Relaxed structures from a DFT study of Si on N's site at the coherent twin boundary on (111) in BN (F-43m)

They can include metastable forms and reference structures, such as a clean host or a free molecule. Learned potentials proposed many of the starting structures, and made any amorphous part.

A guest at one site (B192N191Si, charge -1), relaxed in r2SCAN:
384
Lattice="7.6573 -4.4209 0 0 8.8419 0 0 0 33.382" pbc="T T T"
N 3.828 -2.211 1.532
N 6.381 -2.211 1.532
N 0 0 1.533
N 2.552 0 1.532
N 5.104 0 1.532
N 1.276 2.21 1.532
N 3.829 2.21 1.532
N 6.381 2.21 1.532
N 0 4.42 1.532
N 2.552 4.421 1.532
N 5.105 4.421 1.532
N 1.276 6.631 1.532
B 5.104 -2.947 2.057
B 1.276 -0.737 2.058
B 3.828 -0.737 2.057
B 6.381 -0.737 2.057
B 0 1.473 2.058
B 2.552 1.474 2.057
B 5.105 1.473 2.057
B 1.276 3.683 2.057
B 3.829 3.684 2.057
B 6.381 3.684 2.058
B 0 5.894 2.057
B 2.552 5.894 2.057
N 5.103 -2.947 3.61
N 1.276 -0.737 3.61
N 3.828 -0.737 3.61
N 6.38 -0.738 3.61
N 0 1.474 3.61
N 2.553 1.474 3.61
N 5.105 1.473 3.61
N 1.276 3.683 3.61
N 3.829 3.684 3.61
N 6.381 3.684 3.61
N 0 5.893 3.61
N 2.551 5.894 3.61
B 6.38 -3.684 4.136
B 2.552 -1.474 4.137
B 5.103 -1.473 4.136
B 1.277 0.737 4.137
B 3.83 0.738 4.136
B 6.381 0.735 4.136
B 0 2.947 4.137
B 2.554 2.948 4.136
B 5.105 2.947 4.137
B 1.276 5.156 4.136
B 3.827 5.159 4.136
B 0 7.367 4.136
N 6.378 -3.683 5.685
N 2.552 -1.474 5.688
N 5.102 -1.472 5.687
N 1.278 0.738 5.685
N 3.831 0.738 5.687
N 6.381 0.733 5.687
N 0 2.947 5.688
N 2.555 2.948 5.687
N 5.104 2.947 5.688
N 1.276 5.154 5.687
N 3.826 5.159 5.687
N 0 7.365 5.685
B 3.827 -2.21 6.217
B 6.376 -2.209 6.213
B 0 0 6.213
B 2.556 0.003 6.213
B 5.104 0 6.217
B 1.28 2.212 6.213
B 3.83 2.211 6.217
B 6.381 2.205 6.213
B 0 4.419 6.217
B 2.552 4.421 6.217
B 5.1 4.424 6.213
B 1.275 6.626 6.213
N 3.828 -2.211 7.772
N 6.373 -2.204 7.757
N 0 0 7.751
N 2.562 0.003 7.757
N 5.104 0 7.77
N 1.283 2.217 7.757
N 3.828 2.21 7.772
N 6.378 2.201 7.757
N 0 4.42 7.772
N 2.552 4.421 7.77
N 5.095 4.423 7.757
N 1.278 6.621 7.757
B 5.105 -2.948 8.303
B 1.298 -0.75 8.276
B 3.831 -0.737 8.305
B 6.379 -0.734 8.305
B 0 1.499 8.276
B 2.552 1.473 8.303
B 5.103 1.471 8.305
B 1.277 3.687 8.305
B 3.825 3.684 8.305
B 6.359 3.671 8.276
B 0 5.894 8.303
B 2.554 5.892 8.305
N 1.311 -0.758 9.809
N 0 1.515 9.809
N 6.345 3.663 9.809
N 5.104 -2.947 9.876
N 3.835 -0.738 9.874
N 6.378 -0.731 9.874
N 2.552 1.474 9.876
N 5.1 1.468 9.874
N 1.279 3.69 9.874
N 3.822 3.683 9.874
N 0 5.894 9.876
N 2.556 5.889 9.874
B 0 0 10.198
B 3.828 -2.211 10.409
B 6.379 -2.206 10.406
B 2.557 -0.001 10.406
B 5.104 0 10.408
B 1.278 2.215 10.406
B 3.829 2.21 10.409
B 6.377 2.206 10.406
B 0 4.42 10.409
B 2.552 4.421 10.408
B 5.099 4.42 10.406
B 1.279 6.627 10.406
N 3.823 -2.208 11.974
N 6.337 -2.147 11.979
Si 0 0 11.986
N 2.629 0.006 11.979
N 5.104 0 11.976
N 6.348 2.141 11.979
N 3.833 2.213 11.974
N 1.319 2.274 11.979
N 0 4.415 11.974
N 2.552 4.421 11.976
N 5.028 4.427 11.979
N 1.309 6.562 11.979
B 2.554 -1.475 12.497
B 5.089 -1.449 12.494
B 3.858 0.738 12.494
B 6.367 0.711 12.494
B 0 2.949 12.497
B 5.102 2.946 12.497
B 2.568 2.972 12.494
B 1.29 5.132 12.494
B 3.799 5.158 12.494
B 6.2 -3.58 12.579
B 1.457 0.841 12.579
B 0 7.159 12.579
N 6.335 -3.658 14.142
N 2.55 -1.473 14.074
N 5.095 -1.467 14.082
N 3.839 0.742 14.082
N 6.38 0.725 14.082
N 1.321 0.763 14.142
N 0 2.945 14.074
N 5.106 2.948 14.074
N 2.562 2.954 14.082
N 1.277 5.146 14.082
N 3.817 5.163 14.082
N 0 7.315 14.142
B 5.087 -2.937 14.626
B 1.278 -0.738 14.6
B 3.827 -0.732 14.592
B 6.377 -0.741 14.592
B 0 1.476 14.6
B 2.57 1.484 14.626
B 5.11 1.472 14.592
B 1.28 3.68 14.592
B 3.83 3.689 14.592
B 6.378 3.683 14.6
B 0 5.874 14.626
B 2.547 5.893 14.592
N 5.089 -2.939 16.192
N 1.278 -0.738 16.179
N 3.825 -0.734 16.171
N 6.38 -0.741 16.171
N 0 1.476 16.179
N 2.567 1.482 16.192
N 5.108 1.475 16.171
N 1.277 3.68 16.171
N 3.831 3.687 16.171
N 6.378 3.683 16.179
N 0 5.877 16.192
N 2.548 5.895 16.171
B 3.821 -2.207 16.691
B 6.378 -2.21 16.688
B 0 0 16.684
B 2.554 0.002 16.688
B 5.104 0 16.681
B 1.279 2.211 16.688
B 3.835 2.214 16.691
B 6.382 2.207 16.688
B 0 4.413 16.691
B 2.552 4.421 16.681
B 5.102 4.423 16.688
B 1.275 6.628 16.688
N 3.824 -2.208 18.263
N 6.38 -2.21 18.261
N 0 0 18.259
N 2.553 0 18.261
N 5.104 0 18.257
N 1.277 2.211 18.261
N 3.833 2.213 18.263
N 6.381 2.209 18.261
N 0 4.415 18.263
N 2.552 4.421 18.257
N 5.104 4.421 18.261
N 1.276 6.63 18.261
B 6.381 -3.684 18.771
B 2.551 -1.473 18.774
B 5.103 -1.473 18.771
B 1.276 0.737 18.771
B 3.829 0.737 18.771
B 6.381 0.735 18.771
B 0 2.945 18.774
B 2.553 2.948 18.771
B 5.106 2.948 18.774
B 1.276 5.156 18.771
B 3.827 5.158 18.771
B 0 7.368 18.771
N 6.381 -3.684 20.342
N 2.551 -1.473 20.343
N 5.104 -1.473 20.341
N 1.276 0.737 20.342
N 3.829 0.737 20.341
N 6.381 0.736 20.341
N 0 2.946 20.343
N 2.553 2.948 20.341
N 5.105 2.948 20.343
N 1.276 5.157 20.341
N 3.828 5.158 20.341
N 0 7.368 20.342
B 5.104 -2.947 20.854
B 1.276 -0.737 20.855
B 3.828 -0.737 20.855
B 6.381 -0.737 20.855
B 0 1.473 20.855
B 2.552 1.474 20.854
B 5.105 1.474 20.855
B 1.276 3.684 20.855
B 3.828 3.684 20.855
B 6.381 3.684 20.855
B 0 5.894 20.854
B 2.552 5.894 20.855
N 5.104 -2.947 22.423
N 1.276 -0.737 22.423
N 3.828 -0.737 22.423
N 6.381 -0.737 22.423
N 0 1.473 22.423
N 2.552 1.474 22.423
N 5.105 1.473 22.423
N 1.276 3.684 22.423
N 3.828 3.684 22.423
N 6.381 3.684 22.423
N 0 5.894 22.423
N 2.552 5.894 22.423
B 3.828 -2.211 22.937
B 6.381 -2.211 22.937
B 0 0 22.938
B 2.552 0 22.937
B 5.104 0 22.937
B 1.276 2.21 22.937
B 3.828 2.21 22.937
B 6.381 2.21 22.937
B 0 4.421 22.937
B 2.552 4.421 22.937
B 5.105 4.421 22.937
B 1.276 6.631 22.937
N 3.828 -2.211 24.502
N 6.381 -2.211 24.502
N 0 0 24.503
N 2.552 0 24.502
N 5.104 0 24.502
N 1.276 2.21 24.502
N 3.828 2.21 24.502
N 6.381 2.21 24.502
N 0 4.421 24.502
N 2.552 4.421 24.502
N 5.104 4.421 24.502
N 1.276 6.631 24.502
B 6.381 -3.684 25.023
B 2.552 -1.474 25.023
B 5.104 -1.474 25.023
B 1.276 0.737 25.023
B 3.828 0.737 25.023
B 6.381 0.737 25.023
B 0 2.947 25.023
B 2.552 2.947 25.023
B 5.104 2.947 25.023
B 1.276 5.158 25.023
B 3.828 5.158 25.023
B 0 7.368 25.023
N 6.381 -3.684 26.599
N 2.552 -1.474 26.599
N 5.104 -1.474 26.599
N 1.276 0.737 26.599
N 3.828 0.737 26.599
N 6.381 0.737 26.599
N 0 2.947 26.599
N 2.552 2.947 26.599
N 5.104 2.947 26.599
N 1.276 5.158 26.599
N 3.828 5.158 26.599
N 0 7.368 26.599
B 3.828 -2.211 27.12
B 6.381 -2.211 27.12
B 0 0 27.12
B 2.552 0 27.12
B 5.104 0 27.12
B 1.276 2.21 27.12
B 3.828 2.21 27.12
B 6.381 2.21 27.12
B 0 4.421 27.12
B 2.552 4.421 27.12
B 5.104 4.421 27.12
B 1.276 6.631 27.12
N 3.828 -2.211 28.68
N 6.381 -2.211 28.68
N 0 0 28.68
N 2.552 0 28.68
N 5.104 0 28.68
N 1.276 2.21 28.68
N 3.828 2.21 28.68
N 6.381 2.21 28.68
N 0 4.421 28.68
N 2.552 4.421 28.68
N 5.104 4.421 28.68
N 1.276 6.631 28.68
B 5.104 -2.948 29.2
B 1.276 -0.737 29.2
B 3.828 -0.737 29.2
B 6.381 -0.737 29.2
B 0 1.473 29.2
B 2.552 1.473 29.2
B 5.104 1.473 29.2
B 1.276 3.684 29.2
B 3.828 3.684 29.2
B 6.381 3.684 29.2
B 0 5.894 29.2
B 2.552 5.894 29.2
N 5.104 -2.948 30.759
N 1.276 -0.737 30.759
N 3.828 -0.737 30.759
N 6.381 -0.737 30.759
N 0 1.473 30.759
N 2.552 1.473 30.759
N 5.104 1.473 30.759
N 1.276 3.684 30.759
N 3.828 3.684 30.759
N 6.381 3.684 30.759
N 0 5.894 30.759
N 2.552 5.894 30.759
B 6.381 -3.684 31.28
B 2.552 -1.474 31.28
B 5.104 -1.474 31.28
B 1.276 0.737 31.28
B 3.828 0.737 31.28
B 6.381 0.737 31.28
B 0 2.947 31.28
B 2.552 2.947 31.28
B 5.104 2.947 31.28
B 1.276 5.158 31.28
B 3.828 5.158 31.28
B 0 7.368 31.28
N 6.381 -3.684 32.837
N 2.552 -1.474 32.837
N 5.104 -1.474 32.837
N 1.276 0.737 32.837
N 3.828 0.737 32.837
N 6.381 0.737 32.837
N 0 2.947 32.837
N 2.552 2.947 32.837
N 5.105 2.947 32.837
N 1.276 5.157 32.837
N 3.828 5.158 32.837
N 0 7.368 32.837
B 3.828 -2.211 33.36
B 6.381 -2.211 33.36
B 0 0 33.36
B 2.552 0 33.36
B 5.104 0 33.36
B 1.276 2.21 33.36
B 3.828 2.21 33.36
B 6.381 2.21 33.36
B 0 4.421 33.36
B 2.552 4.421 33.36
B 5.105 4.421 33.36
B 1.276 6.631 33.36

A guest at one site (B192N191Si, charge -1), relaxed in r2SCAN:
384
Lattice="7.6573 -4.4209 0 0 8.8419 0 0 0 33.382" pbc="T T T"
N 6.366 -2.202 1.498
N 2.558 -0.003 1.507
N 5.104 0.003 1.52
N 7.656 -0.003 1.52
N 1.277 2.216 1.507
N 3.844 2.219 1.498
N 6.385 2.21 1.52
N 2.555 4.418 1.52
N 5.107 4.424 1.52
N 7.653 4.418 1.507
N 1.277 6.614 1.498
N 3.826 6.631 1.52
B 5.101 -2.944 2.047
B 7.635 -2.934 2.022
B 3.826 -0.735 2.05
B 6.376 -0.735 2.047
B 2.576 1.487 2.022
B 5.11 1.477 2.047
B 1.277 3.681 2.05
B 3.834 3.686 2.047
B 6.384 3.686 2.05
B 0.002 5.889 2.047
B 2.552 5.889 2.047
B 1.277 8.079 2.022
N 7.62 -2.926 3.539
N 2.591 1.495 3.539
N 1.277 8.061 3.539
N 5.098 -2.944 3.605
N 3.828 -0.737 3.61
N 6.375 -0.733 3.605
N 5.112 1.477 3.605
N 1.277 3.683 3.61
N 3.835 3.688 3.605
N 6.382 3.684 3.61
N 0 5.887 3.605
N 2.554 5.887 3.605
B 1.277 0.737 3.915
B 5.104 -1.473 4.139
B 7.653 -1.47 4.134
B 3.835 0.738 4.134
B 6.381 0.737 4.135
B 5.106 2.948 4.139
B 7.656 2.941 4.134
B 2.558 2.951 4.134
B 1.277 5.156 4.139
B 3.829 5.158 4.135
B 6.375 5.159 4.134
B 2.554 7.362 4.134
N 5.11 -1.477 5.705
N 7.624 -1.405 5.709
Si 1.277 0.737 5.706
N 3.906 0.731 5.709
N 6.382 0.737 5.705
N 5.101 2.944 5.705
N 7.615 2.883 5.709
N 2.587 3.016 5.709
N 1.277 5.163 5.705
N 3.829 5.158 5.705
N 6.305 5.152 5.709
N 2.596 7.304 5.709
B 6.379 -2.209 6.227
B 5.135 -0.001 6.223
B 7.643 0.026 6.223
B 3.832 2.212 6.227
B 6.366 2.185 6.223
B 2.567 4.447 6.223
B 5.076 4.42 6.223
B 1.277 6.628 6.227
B 3.844 6.606 6.223
B 2.733 -0.104 6.304
B 1.277 2.418 6.304
B 7.478 4.317 6.304
N 6.383 -2.212 7.804
N 5.116 -0.005 7.81
N 7.656 0.012 7.81
N 3.827 2.209 7.804
N 6.372 2.203 7.81
N 2.554 4.432 7.81
N 5.094 4.416 7.81
N 1.277 6.633 7.804
N 3.839 6.624 7.81
N 2.598 -0.026 7.866
N 1.277 2.262 7.866
N 7.613 4.395 7.866
B 7.656 -2.946 8.331
B 6.387 -0.735 8.325
B 2.555 1.475 8.331
B 5.104 1.468 8.325
B 7.653 1.477 8.325
B 3.824 3.686 8.325
B 2.558 5.898 8.325
B 5.106 5.888 8.325
B 1.277 8.103 8.331
B 3.846 -0.747 8.358
B 1.277 3.704 8.358
B 6.364 3.674 8.358
N 7.656 -2.947 9.923
N 3.844 -0.745 9.936
N 6.386 -0.737 9.918
N 2.554 1.474 9.923
N 5.103 1.469 9.918
N 7.656 1.478 9.918
N 1.277 3.701 9.936
N 3.824 3.684 9.918
N 6.367 3.675 9.936
N 2.555 5.899 9.918
N 5.108 5.89 9.918
N 1.277 8.103 9.923
B 3.834 -2.214 10.437
B 6.383 -2.212 10.432
B 2.556 -0.002 10.435
B 5.11 -0.003 10.437
B 1.277 2.214 10.435
B 3.827 2.209 10.432
B 6.376 2.207 10.437
B 0 4.427 10.437
B 2.553 4.427 10.437
B 5.1 4.418 10.437
B 7.654 4.419 10.435
B 1.277 6.633 10.432
N 6.381 -2.21 12.006
N 0 -0.001 12.006
N 2.554 -0.001 12.006
N 5.108 0 12.009
N 7.656 0.002 12.009
N 1.277 2.211 12.006
N 3.829 2.21 12.006
N 6.38 2.208 12.009
N 2.554 4.423 12.009
N 5.103 4.421 12.009
N 1.277 6.631 12.006
N 3.83 6.629 12.009
B 6.381 -3.684 12.518
B 2.553 -1.475 12.518
B 5.106 -1.474 12.519
B 1.277 0.737 12.517
B 3.83 0.737 12.518
B 6.381 0.737 12.522
B 0 2.948 12.518
B 2.553 2.948 12.518
B 5.105 2.947 12.519
B 1.277 5.158 12.519
B 3.829 5.158 12.522
B 0 7.367 12.518
N 6.381 -3.684 14.089
N 2.553 -1.474 14.089
N 5.106 -1.474 14.089
N 1.277 0.737 14.088
N 3.829 0.737 14.089
N 6.381 0.737 14.091
N 0 2.947 14.089
N 2.553 2.947 14.089
N 5.105 2.947 14.089
N 1.277 5.158 14.089
N 3.829 5.158 14.091
N 0 7.368 14.089
B 5.105 -2.947 14.603
B 1.277 -0.737 14.601
B 3.829 -0.737 14.602
B 6.382 -0.737 14.603
B 0 1.473 14.601
B 2.553 1.473 14.601
B 5.105 1.473 14.603
B 1.277 3.684 14.602
B 3.829 3.684 14.603
B 6.381 3.684 14.601
B 0 5.894 14.603
B 2.553 5.894 14.603
N 5.105 -2.947 16.17
N 1.277 -0.737 16.17
N 3.829 -0.737 16.17
N 6.382 -0.737 16.17
N 0 1.473 16.17
N 2.553 1.473 16.17
N 5.105 1.473 16.17
N 1.277 3.684 16.17
N 3.829 3.684 16.17
N 6.381 3.684 16.17
N 0.001 5.895 16.17
N 2.553 5.895 16.17
B 3.829 -2.211 16.685
B 6.382 -2.211 16.685
B 0 0 16.684
B 2.553 0 16.684
B 5.105 0 16.685
B 1.277 2.21 16.684
B 3.829 2.21 16.685
B 6.381 2.21 16.685
B 0 4.421 16.685
B 2.553 4.421 16.685
B 5.105 4.421 16.685
B 1.277 6.631 16.685
N 3.829 -2.211 18.251
N 6.382 -2.211 18.251
N 0 0 18.25
N 2.553 0 18.25
N 5.105 0 18.251
N 1.277 2.21 18.25
N 3.829 2.21 18.251
N 6.381 2.21 18.251
N 0 4.421 18.251
N 2.553 4.421 18.251
N 5.105 4.421 18.251
N 1.277 6.631 18.251
B 6.382 -3.684 18.767
B 2.553 -1.474 18.767
B 5.105 -1.474 18.767
B 1.277 0.737 18.767
B 3.829 0.737 18.767
B 6.381 0.737 18.767
B 0 2.947 18.767
B 2.553 2.947 18.767
B 5.105 2.947 18.767
B 1.277 5.158 18.767
B 3.829 5.158 18.767
B 0 7.368 18.767
N 6.381 -3.684 20.33
N 2.553 -1.474 20.33
N 5.105 -1.474 20.33
N 1.277 0.737 20.33
N 3.829 0.737 20.33
N 6.381 0.737 20.33
N 0 2.947 20.33
N 2.553 2.947 20.33
N 5.105 2.947 20.33
N 1.277 5.158 20.33
N 3.829 5.158 20.33
N 0 7.368 20.33
B 5.105 -2.948 20.849
B 1.277 -0.737 20.849
B 3.829 -0.737 20.849
B 6.381 -0.737 20.849
B 0 1.473 20.849
B 2.553 1.473 20.849
B 5.105 1.473 20.849
B 1.277 3.684 20.849
B 3.829 3.684 20.849
B 6.381 3.684 20.849
B 0 5.894 20.849
B 2.553 5.894 20.849
N 5.105 -2.948 22.41
N 1.277 -0.737 22.41
N 3.829 -0.737 22.41
N 6.381 -0.737 22.41
N 0 1.473 22.41
N 2.553 1.473 22.41
N 5.105 1.473 22.41
N 1.277 3.684 22.41
N 3.829 3.684 22.41
N 6.381 3.684 22.41
N 0 5.894 22.41
N 2.553 5.894 22.41
B 3.829 -2.211 22.929
B 6.381 -2.211 22.929
B 0 0 22.929
B 2.553 0 22.929
B 5.105 0 22.929
B 1.277 2.21 22.929
B 3.829 2.21 22.929
B 6.381 2.21 22.929
B 0 4.421 22.929
B 2.553 4.421 22.929
B 5.105 4.421 22.929
B 1.277 6.631 22.929
N 3.829 -2.211 24.488
N 6.381 -2.211 24.488
N 0 0 24.488
N 2.553 0 24.488
N 5.105 0 24.488
N 1.277 2.21 24.488
N 3.829 2.21 24.488
N 6.381 2.21 24.488
N 0 4.421 24.488
N 2.553 4.421 24.488
N 5.105 4.421 24.488
N 1.277 6.631 24.488
B 6.381 -3.684 25.014
B 2.553 -1.474 25.014
B 5.105 -1.474 25.014
B 1.277 0.737 25.014
B 3.829 0.737 25.014
B 6.381 0.737 25.014
B 0 2.947 25.014
B 2.553 2.947 25.014
B 5.105 2.947 25.014
B 1.277 5.157 25.014
B 3.829 5.157 25.014
B 0 7.368 25.014
N 6.381 -3.684 26.583
N 2.553 -1.474 26.583
N 5.105 -1.474 26.583
N 1.277 0.737 26.583
N 3.829 0.737 26.583
N 6.381 0.737 26.583
N 0 2.947 26.583
N 2.553 2.947 26.583
N 5.105 2.947 26.583
N 1.277 5.157 26.583
N 3.829 5.157 26.583
N 0 7.368 26.583
B 3.829 -2.211 27.109
B 6.381 -2.211 27.109
B 0.001 0 27.109
B 2.553 0 27.109
B 5.105 0 27.109
B 1.277 2.21 27.109
B 3.829 2.21 27.109
B 6.382 2.21 27.109
B 0 4.421 27.109
B 2.553 4.421 27.109
B 5.105 4.421 27.109
B 1.277 6.631 27.109
N 3.829 -2.211 28.662
N 6.381 -2.211 28.663
N 0.001 0 28.662
N 2.553 0 28.662
N 5.105 0 28.662
N 1.277 2.21 28.662
N 3.829 2.21 28.663
N 6.382 2.21 28.662
N 0 4.42 28.662
N 2.553 4.42 28.662
N 5.105 4.421 28.662
N 1.277 6.631 28.663
B 5.105 -2.947 29.188
B 1.277 -0.737 29.188
B 3.829 -0.737 29.187
B 6.381 -0.737 29.188
B 0 1.473 29.188
B 2.553 1.473 29.188
B 5.106 1.474 29.188
B 1.277 3.683 29.187
B 3.829 3.684 29.188
B 6.382 3.684 29.187
B 0 5.894 29.188
B 2.553 5.894 29.188
N 5.104 -2.947 30.74
N 1.277 -0.737 30.74
N 3.828 -0.737 30.739
N 6.381 -0.737 30.74
N 0 1.474 30.74
N 2.553 1.474 30.74
N 5.106 1.474 30.74
N 1.277 3.683 30.739
N 3.83 3.684 30.74
N 6.382 3.684 30.739
N 0 5.893 30.74
N 2.553 5.893 30.74
B 6.381 -3.684 31.266
B 2.553 -1.475 31.266
B 5.103 -1.472 31.266
B 1.277 0.737 31.268
B 3.83 0.737 31.266
B 6.381 0.737 31.268
B 0 2.947 31.266
B 2.554 2.947 31.266
B 5.108 2.948 31.266
B 1.277 5.155 31.266
B 3.829 5.157 31.268
B 0 7.367 31.266
N 6.38 -3.683 32.816
N 5.101 -1.471 32.815
N 7.656 -1.473 32.816
N 1.277 0.737 32.818
N 3.831 0.738 32.816
N 6.381 0.737 32.821
N 2.555 2.948 32.816
N 5.11 2.95 32.815
N 1.277 5.152 32.815
N 3.829 5.157 32.821
N 0.001 7.366 32.816
N 2.553 7.366 32.816
B 3.827 -2.21 33.348
B 6.374 -2.206 33.34
B 2.555 -0.001 33.345
B 5.104 0.001 33.348
B 1.277 2.212 33.345
B 3.837 2.215 33.34
B 6.384 2.211 33.348
B 0 4.418 33.348
B 2.553 4.418 33.348
B 5.107 4.422 33.348
B 7.656 4.42 33.345
B 1.277 6.622 33.34
